Relaxed crystal structures

YInSe3 (R3m), relaxed in r2SCAN+rVV10:
{"group": "R3m", "cell": {"a": 4.138, "c": 28.933}, "sites": [["Y", "3a", 0, 0, 0], ["In", "3a", 0, 0, 0.1876], ["Se", "3a", 0, 0, 0.2752], ["Se", "3a", 0, 0, 0.4822], ["Se", "3a", 0, 0, 0.7157]]}

InAsSe (C2/m), relaxed in r2SCAN+rVV10:
{"group": "C2/m", "cell": {"a": 7.318, "b": 3.8, "c": 11.914, "beta": 102.8}, "sites": [["In", "4i", 0.2276, 0, 0.255], ["As", "4i", 0.3386, 0, 0.0552], ["Se", "4i", 0.597, 0, 0.3664]]}

InSbSe (C2/m), relaxed in r2SCAN+rVV10:
{"group": "C2/m", "cell": {"a": 7.453, "b": 4.031, "c": 12.435, "beta": 102.69}, "sites": [["In", "4i", 0.2327, 0, 0.2754], ["Sb", "4i", 0.3505, 0, 0.0685], ["Se", "4i", 0.6045, 0, 0.3754]]}

YInSe3 (Pnma), relaxed in r2SCAN+rVV10:
{"group": "Pnma", "cell": {"a": 8.323, "b": 3.913, "c": 14.646}, "sites": [["Y", "4c", 0.3391, 0.25, 0.8039], ["In", "4c", 0.1911, 0.25, 0.0483], ["Se", "4c", 0.3631, 0.25, 0.2047], ["Se", "4c", 0.1536, 0.25, 0.4519], ["Se", "4c", -0.008, 0.25, 0.8802]]}

InAsSe (Pm), relaxed in r2SCAN+rVV10:
{"group": "Pm", "cell": {"a": 6.951, "b": 3.843, "c": 7.24, "beta": 109.24}, "sites": [["In", "1a", 0, 0, 0], ["In", "1b", 0.4583, 0.5, 0.0259], ["As", "1a", 0.2231, 0, 0.3754], ["As", "1b", 0.4635, 0.5, 0.3899], ["Se", "1a", 0.6, 0, 0.8638], ["Se", "1b", 0.0744, 0.5, 0.7861]]}
